Relaxed point defects in YPdCu4 (P-6m2)

Each is one defect in a periodic cell, named by the atoms that it adds and removes. Nearby atoms may have rearranged, and its site needn't be the most stable one. Unless it was free, the lattice is the bulk crystal's, which may come from another functional.

One interstitial H atom (Cu8HPd2Y2), relaxed in r2SCAN with the lattice free:
13
Lattice="2.5102 4.3494 0 2.5102 -4.3494 0 0 0 -8.428" pbc="T T T"
Y 2.512 4.34 -8.358
Cu 2.512 0.034 -6.329
Cu 1.286 2.193 -6.329
Cu 3.738 2.193 -6.329
H 2.512 3.506 -6.329
Y 2.512 4.34 -4.3
Pd 2.512 -1.47 -4.189
Cu 2.512 1.406 -4.2
Cu 2.512 0.004 -2.115
Cu 1.28 2.123 -2.115
Cu 3.744 2.123 -2.115
Pd 2.512 -1.47 -0.041
Cu 2.512 1.406 -0.03
